Relaxed structures from a DFT study of these cases:
- C on O's site with added F near the interface of amorphous Al2O3 on amorphous InGaZnO4
- C on O's site near the interface of amorphous Al2O3 on amorphous InGaZnO4

They can include metastable forms and reference structures, such as a clean host or a free molecule. Learned potentials proposed many of the starting structures, and made any amorphous part.

A periodic cell (Al52CFGa20In20O157Zn20, charge +3), relaxed in r2SCAN:
271
Lattice="11 0 0 0 11 0 0 0 25.6374" pbc="T T T"
Ga 8.321 3.716 0.282
O 7.592 9.474 0.252
O 0.283 9.908 0.268
In 2.623 3.933 0.501
Zn 6.928 0.25 0.608
Zn 3.549 0.55 0.639
O 5.696 7.195 0.634
Ga 5.774 5.318 1.004
O 9.032 5.264 1.106
In 10.978 6.125 1.123
In 3.57 7.458 1.096
O 1.404 7.705 1.146
In 9.427 9.054 1.068
O 5.936 3.227 1.161
O 3.926 5.314 1.425
O 9.111 2.611 1.58
Zn 0.025 2.901 1.636
O 3.348 9.873 1.622
O 3.103 2.188 1.665
O 0.452 0.978 1.755
Zn 1.485 9.625 1.843
O 0.953 4.484 2.247
O 5.917 0.323 2.331
Ga 5.831 2.131 2.569
O 9.732 7.486 2.556
O 8.883 10.493 2.573
O 6.51 5.581 2.787
Zn 8.555 5.766 2.952
Ga 10.429 0.312 3.098
O 4.303 7.688 3.062
Zn 8.836 2.891 3.425
In 4.365 9.84 3.423
Ga 2.923 2.072 3.464
O 0.492 9.764 3.543
Zn 4.912 4.744 3.681
O 1.235 6.809 3.834
O 7.173 2.148 3.905
O 4.656 2.764 3.863
Ga 1.494 4.949 3.972
Ga 10.842 7.989 3.961
In 6.163 7.309 4.126
In 7.432 10.935 4.097
O 6.178 9.334 4.24
O 3.139 0.441 4.342
O 9.351 4.483 4.374
O 10.018 1.46 4.471
O 1.696 2.957 4.475
Zn 3.075 7.158 4.474
O 3.276 5.154 4.601
O 7.973 6.952 5.094
Zn 1.64 10.256 5.098
O 3.062 8.987 5.207
Zn 10.809 3.251 5.299
O 6.175 4.482 5.381
Ga 6.003 2.605 5.455
O 6.056 0.715 5.684
O 0.889 4.891 5.845
O 4.936 7.069 5.838
O 10.594 8.139 5.751
O 8.452 10.287 5.898
Zn 4.103 0.546 6.061
In 8.212 5.086 6.056
In 2.673 3.806 6.363
In 9.866 0.693 6.596
O 4.416 2.521 6.6
Zn 0.365 6.539 6.632
F 7.698 2.924 6.652
In 8.725 8.243 6.692
O 0.733 10.716 6.703
Zn 5.181 5.427 6.758
O 10.354 2.652 7.04
In 3.825 8.268 7.05
O 9.542 6.148 7.422
O 4.463 10.271 7.519
In 6.727 10.778 7.45
O 1.712 7.694 7.591
O 3.582 5.223 7.754
O 2.276 2.441 7.927
O 6.888 5.558 7.856
Ga 0.814 9.351 7.896
O 7.171 8.799 7.987
O 8.495 0.732 8.265
Ga 4.075 2.069 8.5
O 5.947 1.529 8.633
O 10.098 9.092 8.588
In 0.403 2.878 8.822
In 7.719 2.776 8.851
C 6.742 4.9 8.982
O 4.381 8.074 9.12
Zn 9.691 5.578 9.28
O 2.008 9.539 9.382
Ga 4.079 9.928 9.44
Ga 3.253 4.844 9.505
O 0.075 0.974 9.576
Zn 1.949 7.51 9.583
O 9.524 3.695 9.678
O 1.449 4.456 9.722
In 6.429 7.886 9.718
O 3.67 0.706 9.766
O 6.194 5.507 9.926
O 4.17 3.309 9.958
In 9.327 0.124 10.113
Zn 1.756 0.319 10.15
O 8.396 7.081 10.208
Ga 9.932 8.127 10.169
O 0.167 6.779 10.307
Zn 6.047 0.954 10.504
O 5.782 9.992 10.458
O 7.899 1.574 10.747
O 3.036 6.339 10.727
O 9.775 9.52 11.366
Ga 3.497 2.501 11.52
O 2.002 1.48 11.648
In 1.221 5.182 11.687
In 9.131 2.886 11.816
O 3.445 9.264 11.825
Ga 4.055 7.408 11.894
Zn 7.918 6.395 11.996
O 5.909 7.513 12.055
O 4.994 1.453 12.203
O 10.9 3.7 12.33
Zn 4.987 10.349 12.34
O 3.018 4.061 12.371
O 8.1 4.614 12.421
O 10.042 1.073 12.775
Ga 0.871 1.265 13.041
O 8.335 7.892 13.217
Ga 9.82 9.073 13.187
Ga 2.28 9.089 13.319
O 0.534 8.268 13.381
O 3.212 7.257 13.491
Ga 5.894 2.16 13.668
O 7.726 2.259 13.736
O 0.734 5.576 13.696
Ga 6.606 8.282 13.731
O 5.799 3.969 13.94
Zn 3.92 4.54 13.902
O 6.147 10.101 13.902
O 1.561 10.753 13.86
Al 0.052 4.004 14.137
Al 7.718 4.14 14.072
O 0.994 2.517 14.331
Al 0.645 7.007 14.656
O 9.542 9.99 14.721
In 9.26 1.101 14.814
O 9.404 3.812 14.852
O 7.464 5.652 15.019
O 3.157 9.238 15.035
O 5.702 7.595 15.233
O 5.249 1.453 15.277
Al 3.635 7.519 15.349
O 4.09 5.726 15.444
Al 6.11 10.902 15.544
O 10.207 7.245 15.622
Al 2.001 10.457 15.623
O 3.093 3.468 15.728
Al 5.825 5.718 15.834
O 1.954 6.827 15.78
O 7.714 0.36 16.134
Al 1.376 2.514 16.082
O 0.657 4.274 16.067
Al 8.642 6.517 16.08
Al 2.376 5.098 16.155
Al 9.87 8.985 16.206
O 2.289 1.032 16.272
O 0.564 9.64 16.335
Al 4.585 2.756 16.402
O 8.183 8.261 16.364
O 10.526 1.887 16.453
Al 9.777 3.569 16.693
O 5.766 4.085 16.711
O 5.521 9.754 16.729
Al 6.517 8.235 16.933
O 8.061 2.796 17.237
O 8.904 5.139 17.189
O 3.952 7.687 17.303
O 6.637 6.395 17.366
Al 7.266 4.313 17.633
Al 7.845 1.128 17.738
O 2.774 10.192 17.662
O 4.295 1.963 17.915
O 2.507 5.218 17.897
Al 4.226 9.328 17.86
O 1.538 2.597 18.026
Al 1.045 9.591 18.047
Al 2.642 1.068 18.135
Al 2.744 6.893 18.367
O 10.161 9.092 18.404
O 10.304 3.509 18.5
O 6.451 0.519 18.632
Al 10.867 1.782 18.627
O 1.379 7.967 18.582
O 9.306 0.779 18.678
Al 1.136 4.303 18.681
O 6.719 8.517 18.702
O 0.878 0.208 18.79
O 0.1 5.752 18.858
Al 7.193 6.803 19.15
Al 9.441 5.061 19.216
O 7.465 4.752 19.33
O 8.935 6.86 19.311
Al 10.698 7.44 19.252
Al 5.115 1.526 19.472
O 4.55 9.356 19.642
Al 9.472 10.277 19.595
Al 6.375 9.977 19.805
O 3.34 0.904 19.872
O 3.459 6.746 19.971
O 0.446 1.915 20.414
O 5.996 2.814 20.439
O 1.866 4.244 20.362
O 5.951 6.4 20.356
O 8.003 10.171 20.487
Al 0.976 0.196 20.685
Al 6.156 4.633 20.791
Al 4.845 7.77 20.764
O 2.077 9.765 20.832
O 5.572 0.368 20.882
O 9.78 4.728 20.935
Al 3.757 10.488 20.942
O 0.113 7.484 20.982
O 10.458 10.336 21.02
Al 2.949 5.473 21.078
Al 1.287 2.983 21.482
O 6.206 8.794 21.459
O 4.383 4.575 21.642
Al 6.614 1.674 21.805
Al 0.06 5.794 21.81
Al 1.675 8.177 21.763
O 3.613 8.251 22.025
Al 7.609 9.621 22.125
O 8.285 2.347 22.233
O 1.821 6.285 22.168
O 7.208 4.859 22.289
Al 8.895 4.193 22.386
O 0.989 0.483 22.495
O 2.689 2.462 22.513
O 0.421 3.962 22.636
O 3.864 10.939 22.748
Al 10.617 10.237 22.834
Al 4.149 3.369 22.917
O 7.011 0.111 23
O 9.08 9.082 22.975
O 5.62 2.4 23.118
O 9.802 5.941 23.098
Al 2.458 0.848 23.289
O 0.784 8.871 23.272
O 5.044 6.45 23.607
Al 4.156 7.918 23.648
Al 6.605 5.778 23.681
Al 5.357 10.841 23.711
Al 8.722 1.704 23.844
Al 9.296 7.471 23.756
O 10.02 0.521 24.178
O 9.335 3.529 24.208
O 7.598 7.181 24.194
O 5.373 9.143 24.248
Al 0.124 3.92 24.334
O 4.094 3.489 24.694
O 2.846 8.043 24.796
O 2.139 0.519 24.95
Al 5.742 2.642 25.001
Al 1.061 8.408 25.009
O 6.736 4.621 25.07
O 5.202 0.818 25.212
O 7.521 1.944 25.154
O 1.052 5.119 25.228
O 10.288 7.658 25.23
Al 6.568 8.237 25.192
O 0.603 2.571 25.363
Al 0.443 0.736 25.503

A periodic cell (Al52CFGa20In20O157Zn20, charge +4, net moment 1 μB), relaxed in r2SCAN:
271
Lattice="11 0 0 0 11 0 0 0 25.6374" pbc="T T T"
Ga 8.271 3.687 0.263
O 7.502 9.469 0.275
O 0.266 9.893 0.29
In 2.527 3.836 0.46
Zn 6.837 0.256 0.576
Zn 3.531 0.496 0.692
O 5.63 7.143 0.681
Ga 5.728 5.244 0.963
In 9.365 9.095 1.019
O 5.835 3.201 1.119
O 8.918 5.25 1.119
In 10.885 6.109 1.12
In 3.508 7.413 1.086
O 1.354 7.649 1.159
O 3.837 5.216 1.444
O 9.056 2.56 1.556
Zn 10.951 2.89 1.622
O 3.08 2.166 1.73
O 3.29 9.807 1.671
O 0.428 0.978 1.803
Zn 1.423 9.526 1.869
O 5.771 0.364 2.278
O 0.791 4.486 2.27
O 9.613 7.546 2.484
Ga 5.688 2.171 2.565
O 8.877 10.513 2.594
O 6.333 5.397 2.784
Zn 8.404 5.834 2.907
Ga 10.441 0.266 3.142
O 4.056 7.496 3.122
Zn 4.37 4.764 3.315
Zn 8.761 2.913 3.377
Ga 2.797 2.087 3.525
In 4.256 9.72 3.487
O 0.462 9.673 3.59
O 7.126 2.119 3.817
O 6.169 9.089 3.763
O 4.559 2.843 3.915
O 0.857 6.707 3.924
In 7.215 10.855 3.898
Ga 10.559 8.014 3.997
Ga 0.537 4.811 4.119
In 5.992 7.081 4.056
O 9.633 4.42 4.152
O 2.983 0.418 4.375
Zn 2.686 7.005 4.409
O 1.599 3.112 4.49
O 10.161 1.108 4.761
O 8.004 6.597 4.769
O 3.715 5.395 5.01
Zn 1.682 10.073 5.107
O 3.11 8.779 5.254
O 5.742 0.584 5.438
Ga 5.992 2.508 5.412
O 6.564 4.255 5.748
O 7.971 9.956 5.706
O 10.207 8.347 5.791
Zn 0.197 2.377 5.869
In 8.625 4.746 5.991
O 0.751 5.112 6.005
Zn 3.894 0.618 6.133
O 5.703 7.259 6.205
In 2.61 4.102 6.332
In 9.8 10.641 6.345
F 7.594 1.981 6.412
In 8.041 7.887 6.469
Zn 5.248 5.37 6.569
O 4.342 2.56 6.708
O 0.839 10.639 6.728
Zn 0.187 6.791 6.753
O 9.765 3.24 7.062
In 3.979 8.12 7.088
O 1.573 2.549 7.255
In 6.676 10.784 7.278
O 9.233 6.267 7.391
O 4.468 10.271 7.456
O 3.632 5.439 7.717
O 1.747 7.751 7.67
O 8.764 0.348 8.034
O 7.211 8.885 8.133
Ga 1.008 9.415 8.065
In 8.312 2.398 8.442
Ga 4.574 2.225 8.512
O 7.273 4.475 8.542
O 6.288 1.526 8.631
C 6.255 5.182 8.649
In 0.315 3.232 8.746
O 10.343 9.168 8.827
Zn 9.02 5.549 9.21
O 4.377 8.234 9.179
Ga 4.092 10.116 9.357
O 3.686 0.957 9.5
Ga 3.401 5.018 9.488
O 5.912 5.962 9.528
O 2.146 9.768 9.486
O 0.094 1.308 9.586
O 9.514 3.784 9.719
O 1.67 4.421 9.741
Zn 2.173 7.702 9.734
O 4.359 3.467 9.885
In 6.457 8.191 9.921
Zn 1.804 0.672 9.992
In 9.618 10.953 9.968
O 8.464 7.103 10.279
Ga 10.106 8.038 10.302
O 8.232 1.469 10.525
O 0.511 6.948 10.539
O 5.713 10.18 10.486
Zn 6.389 1.004 10.568
O 3.207 6.383 10.77
Ga 3.614 2.594 11.448
O 9.807 9.483 11.434
O 2.23 1.433 11.695
In 1.305 5.245 11.688
In 9.247 2.843 11.757
O 3.474 9.276 11.909
Ga 4.132 7.46 11.976
O 5.988 7.621 12.034
O 5.133 1.545 12.103
Zn 8.091 6.422 12.13
O 10.991 3.726 12.291
O 3.118 4.111 12.335
O 8.167 4.602 12.362
Zn 4.916 10.482 12.376
O 10.159 1.099 12.799
Ga 0.995 1.286 13.037
Ga 9.891 9.123 13.249
O 8.387 7.939 13.275
Ga 2.297 9.09 13.367
O 3.263 7.226 13.531
O 0.572 8.28 13.465
O 7.777 2.258 13.644
Ga 5.943 2.205 13.656
O 0.772 5.591 13.719
Ga 6.659 8.36 13.755
O 5.861 4.014 13.924
Zn 3.952 4.572 13.913
O 6.152 10.159 13.887
O 1.606 10.766 13.89
Al 7.791 4.145 14.028
Al 0.104 4.006 14.107
O 1.077 2.549 14.321
Al 0.664 7 14.716
In 9.311 1.132 14.805
O 9.453 3.782 14.824
O 9.571 10.024 14.772
O 7.535 5.663 14.984
O 3.187 9.233 15.064
O 5.265 1.485 15.238
O 5.742 7.609 15.212
Al 3.672 7.517 15.373
O 4.138 5.73 15.47
Al 6.125 10.935 15.538
O 3.127 3.483 15.727
O 10.23 7.254 15.682
Al 2.038 10.463 15.651
Al 5.885 5.708 15.792
O 1.992 6.825 15.818
O 7.725 0.402 16.111
Al 1.409 2.521 16.083
O 0.683 4.277 16.086
Al 8.647 6.541 16.115
Al 2.409 5.097 16.174
O 2.331 1.046 16.278
Al 9.897 9.003 16.255
O 10.572 1.891 16.45
Al 4.615 2.77 16.395
O 8.197 8.296 16.364
O 0.599 9.647 16.352
Al 9.826 3.576 16.684
O 5.815 4.083 16.685
O 5.539 9.775 16.717
Al 6.53 8.251 16.922
O 8.105 2.792 17.234
O 8.932 5.131 17.181
O 6.693 6.406 17.326
O 3.99 7.694 17.316
Al 7.301 4.298 17.621
Al 7.866 1.129 17.73
O 2.798 10.203 17.67
O 4.33 1.971 17.904
O 2.534 5.214 17.916
Al 4.252 9.339 17.86
O 1.563 2.597 18.036
Al 2.669 1.082 18.137
Al 1.074 9.599 18.06
Al 2.758 6.899 18.361
O 10.167 9.095 18.39
O 10.329 3.508 18.502
O 6.473 0.519 18.633
Al 10.885 1.777 18.624
O 1.393 7.973 18.591
O 9.321 0.77 18.672
Al 1.149 4.303 18.68
O 6.709 8.516 18.698
O 0.892 0.207 18.804
O 0.115 5.755 18.86
Al 7.197 6.799 19.135
Al 9.454 5.062 19.2
Al 10.707 7.441 19.242
O 7.464 4.76 19.315
O 8.942 6.862 19.286
Al 5.136 1.533 19.463
O 4.553 9.365 19.65
Al 9.472 10.27 19.593
Al 6.378 9.979 19.802
O 3.366 0.921 19.863
O 3.455 6.751 19.974
O 5.951 6.407 20.347
O 0.436 1.905 20.424
O 5.997 2.822 20.437
O 1.854 4.241 20.371
O 8.003 10.152 20.49
Al 0.961 0.191 20.699
Al 6.152 4.638 20.774
Al 4.836 7.773 20.761
O 2.079 9.774 20.841
O 5.584 0.374 20.884
O 9.766 4.733 20.926
Al 3.756 10.507 20.928
O 0.101 7.49 20.98
O 10.449 10.319 21.026
Al 2.934 5.478 21.073
Al 1.266 2.983 21.482
O 6.189 8.794 21.481
O 4.371 4.583 21.638
Al 6.595 1.681 21.803
Al 0.037 5.8 21.802
Al 1.666 8.174 21.759
O 3.594 8.22 22.032
Al 7.597 9.618 22.128
O 8.269 2.335 22.239
O 1.797 6.274 22.169
O 7.199 4.855 22.28
Al 8.886 4.18 22.373
O 0.965 0.467 22.522
O 2.66 2.449 22.515
O 0.376 3.94 22.637
O 3.845 10.929 22.738
Al 10.601 10.218 22.838
Al 4.116 3.369 22.898
O 6.997 0.101 23.022
O 9.058 9.071 22.988
O 5.59 2.405 23.107
O 9.775 5.928 23.099
Al 2.442 0.833 23.302
O 0.768 8.857 23.279
Al 6.583 5.761 23.67
O 5.018 6.427 23.66
Al 4.117 7.888 23.653
Al 5.329 10.802 23.701
Al 8.68 1.668 23.846
Al 9.255 7.453 23.755
O 9.994 0.503 24.209
O 9.305 3.504 24.226
O 7.563 7.163 24.226
Al 0.082 3.903 24.33
O 5.318 9.114 24.275
O 4.039 3.482 24.68
O 2.803 8.003 24.805
O 2.134 0.512 24.977
Al 5.684 2.616 24.971
O 6.696 4.588 25.046
Al 1.019 8.374 25.007
O 7.467 1.929 25.145
O 5.135 0.8 25.186
O 0.994 5.1 25.24
O 10.249 7.652 25.226
Al 6.503 8.197 25.222
O 0.603 2.558 25.374
Al 0.43 0.713 25.516

A periodic cell (Al52CFGa20In20O157Zn20, charge +4, net moment 1 μB), relaxed in r2SCAN:
271
Lattice="11 0 0 0 11 0 0 0 25.6374" pbc="T T T"
Ga 8.334 3.69 0.28
O 7.581 9.474 0.263
O 0.296 9.896 0.275
In 2.615 3.894 0.503
Zn 6.923 0.253 0.6
Zn 3.561 0.518 0.64
O 5.693 7.191 0.655
Ga 5.824 5.315 0.988
O 9.036 5.235 1.123
In 10.979 6.11 1.126
In 3.578 7.453 1.102
In 9.425 9.058 1.055
O 5.951 3.218 1.152
O 1.416 7.682 1.161
O 3.956 5.265 1.477
O 9.125 2.567 1.565
Zn 0.028 2.882 1.639
O 3.369 9.828 1.627
O 3.143 2.16 1.683
O 0.481 0.961 1.771
Zn 1.494 9.605 1.843
O 0.981 4.454 2.245
O 5.914 0.32 2.34
O 9.72 7.487 2.529
Ga 5.836 2.136 2.569
O 8.912 10.478 2.594
O 6.482 5.536 2.809
Zn 8.536 5.777 2.946
Ga 10.46 0.29 3.118
O 4.284 7.627 3.106
Zn 8.86 2.842 3.41
Zn 4.661 4.781 3.4
In 4.422 9.806 3.406
Ga 2.948 2.036 3.479
O 0.517 9.73 3.557
O 1.151 6.759 3.842
O 7.181 2.134 3.895
O 4.666 2.82 3.862
Ga 1.431 4.909 3.997
Ga 10.791 7.981 3.954
In 7.442 10.909 4.094
In 6.143 7.223 4.191
O 6.225 9.265 4.198
O 3.182 0.397 4.341
O 9.444 4.428 4.317
Zn 2.954 7.183 4.443
O 10.046 1.413 4.512
O 1.726 2.937 4.492
O 3.239 5.205 4.631
O 8.049 6.905 5.009
Zn 1.694 10.205 5.087
Zn 10.833 3.134 5.341
O 3.117 8.925 5.263
Ga 6.016 2.597 5.429
O 6.3 4.458 5.507
O 6.059 0.689 5.671
O 10.601 8.107 5.757
O 0.852 4.83 5.885
O 8.451 10.265 5.91
In 8.294 5.024 5.955
Zn 4.125 0.5 6.073
O 5.195 7.042 6.056
In 2.707 3.832 6.347
O 4.419 2.51 6.573
F 7.775 2.757 6.571
Zn 0.343 6.503 6.624
In 9.898 0.591 6.673
In 8.716 8.21 6.673
O 0.788 10.678 6.691
Zn 5.275 5.326 6.843
O 10.29 2.592 7.102
In 3.888 8.177 7.102
O 9.433 6.084 7.399
In 6.748 10.754 7.444
O 4.497 10.228 7.528
O 1.746 7.616 7.587
O 3.621 5.235 7.769
Ga 0.838 9.274 7.839
O 2.282 2.487 7.915
O 7.161 8.767 7.96
O 8.55 0.554 8.383
O 6.825 4.726 8.393
Ga 4.094 2.107 8.469
O 10.128 8.925 8.462
O 6.002 1.609 8.592
In 7.918 2.593 8.693
In 0.419 2.878 8.822
O 4.418 8.09 9.218
Zn 9.652 5.598 9.272
O 2.004 9.524 9.347
C 6.384 5.408 9.363
Ga 4.06 9.942 9.434
O 0.072 0.956 9.515
Ga 3.191 4.849 9.497
O 9.445 3.719 9.643
Zn 1.882 7.504 9.591
O 3.683 0.73 9.708
O 1.393 4.478 9.716
In 6.474 8.124 9.807
O 4.132 3.326 9.945
Zn 1.767 0.328 10.082
Ga 9.898 8.144 10.109
O 8.341 7.105 10.207
O 0.102 6.764 10.3
In 9.393 0.282 10.432
Zn 6.016 1.063 10.474
O 6.104 5.184 10.509
O 5.791 10.1 10.46
O 7.851 1.698 10.737
O 2.99 6.348 10.72
O 9.77 9.481 11.357
Ga 3.472 2.535 11.52
O 1.986 1.497 11.588
In 1.191 5.209 11.696
In 9.066 3.018 11.799
Ga 4.045 7.458 11.835
O 3.432 9.315 11.792
Zn 7.892 6.484 12.033
O 5.902 7.619 12.037
O 4.971 1.496 12.191
O 10.893 3.686 12.314
Zn 4.956 10.409 12.344
O 2.98 4.081 12.379
O 8.139 4.724 12.481
O 10.01 1.052 12.578
Ga 0.838 1.273 12.968
O 8.306 7.959 13.24
Ga 9.825 9.076 13.196
Ga 2.269 9.102 13.294
O 3.223 7.288 13.447
O 0.528 8.274 13.374
Ga 5.894 2.184 13.655
O 7.735 2.289 13.695
O 0.661 5.597 13.682
Ga 6.578 8.352 13.749
O 1.532 10.771 13.811
O 5.808 3.993 13.912
Zn 3.935 4.582 13.876
O 6.122 10.165 13.903
Al 0.021 4.011 14.137
Al 7.703 4.186 14.095
O 0.89 2.47 14.314
Al 0.613 7.021 14.657
O 9.555 10.05 14.7
In 9.247 1.145 14.796
O 9.376 3.808 14.857
O 7.448 5.694 15.032
O 3.134 9.264 15.008
O 5.683 7.638 15.233
O 5.248 1.499 15.267
Al 3.623 7.546 15.329
O 4.087 5.753 15.424
O 10.184 7.285 15.626
Al 1.976 10.486 15.583
Al 6.094 10.946 15.556
O 3.076 3.484 15.688
O 1.946 6.836 15.743
Al 5.813 5.767 15.848
O 0.647 4.28 16.022
O 7.708 0.394 16.124
Al 1.349 2.519 16.063
Al 2.366 5.11 16.131
Al 8.616 6.561 16.105
O 2.28 1.05 16.246
Al 9.858 9.032 16.211
O 0.557 9.669 16.319
O 10.502 1.899 16.45
Al 4.571 2.795 16.391
O 8.166 8.318 16.351
Al 9.754 3.579 16.7
O 5.753 4.126 16.706
O 5.505 9.789 16.731
Al 6.51 8.282 16.94
O 8.044 2.819 17.238
O 8.895 5.16 17.184
O 3.935 7.71 17.288
O 6.644 6.44 17.363
Al 7.254 4.336 17.634
Al 7.841 1.149 17.739
O 2.767 10.22 17.656
O 4.287 1.992 17.9
O 2.495 5.233 17.873
Al 4.21 9.348 17.86
O 1.526 2.612 18.006
Al 1.043 9.615 18.031
Al 2.637 1.088 18.12
Al 2.735 6.907 18.357
O 10.153 9.117 18.382
O 10.3 3.525 18.494
O 6.445 0.542 18.626
Al 10.861 1.797 18.634
O 1.373 7.988 18.562
O 9.299 0.8 18.68
Al 1.136 4.316 18.68
O 6.716 8.546 18.706
O 0.87 0.224 18.787
O 0.1 5.768 18.849
Al 9.439 5.082 19.211
Al 7.192 6.831 19.155
Al 10.7 7.459 19.241
O 7.459 4.781 19.327
O 8.936 6.883 19.298
Al 5.111 1.554 19.462
O 4.543 9.375 19.641
Al 9.47 10.293 19.591
Al 6.37 10.003 19.807
O 3.338 0.93 19.859
O 3.454 6.757 19.957
O 0.448 1.927 20.413
O 5.995 2.835 20.435
O 1.872 4.251 20.354
O 5.948 6.423 20.36
O 8.001 10.188 20.485
Al 0.976 0.205 20.683
Al 6.156 4.653 20.791
Al 4.837 7.79 20.758
O 2.085 9.78 20.833
O 5.568 0.393 20.876
O 9.78 4.743 20.926
Al 3.758 10.52 20.93
O 0.116 7.5 20.972
O 10.459 10.341 21.016
Al 2.948 5.487 21.073
Al 1.292 2.993 21.48
O 6.197 8.817 21.462
O 4.383 4.595 21.647
Al 6.611 1.692 21.801
Al 0.056 5.809 21.802
Al 1.679 8.185 21.759
O 3.608 8.232 22.03
Al 7.612 9.631 22.121
O 8.288 2.353 22.233
O 1.813 6.288 22.162
O 7.217 4.867 22.285
Al 8.906 4.198 22.382
O 0.99 0.49 22.496
O 2.69 2.473 22.521
O 0.412 3.962 22.632
O 3.866 10.944 22.741
Al 10.622 10.238 22.831
Al 4.148 3.386 22.921
O 7.011 0.118 22.999
O 9.081 9.086 22.974
O 5.62 2.417 23.118
O 9.799 5.946 23.094
Al 2.461 0.851 23.29
O 0.789 8.872 23.273
O 5.053 6.444 23.643
Al 6.619 5.78 23.679
Al 4.155 7.906 23.65
Al 5.358 10.832 23.703
Al 8.727 1.697 23.838
Al 9.299 7.474 23.755
O 10.027 0.517 24.187
O 9.348 3.52 24.214
O 7.603 7.185 24.207
Al 0.135 3.909 24.333
O 5.364 9.139 24.255
O 4.098 3.497 24.704
O 2.847 8.023 24.804
O 2.152 0.508 24.953
Al 5.743 2.634 24.995
Al 1.064 8.394 25.007
O 7.523 1.939 25.146
O 6.758 4.623 25.068
O 5.203 0.812 25.207
O 1.061 5.108 25.235
O 10.296 7.65 25.23
Al 6.561 8.234 25.197
O 0.63 2.564 25.37
Al 0.455 0.724 25.507
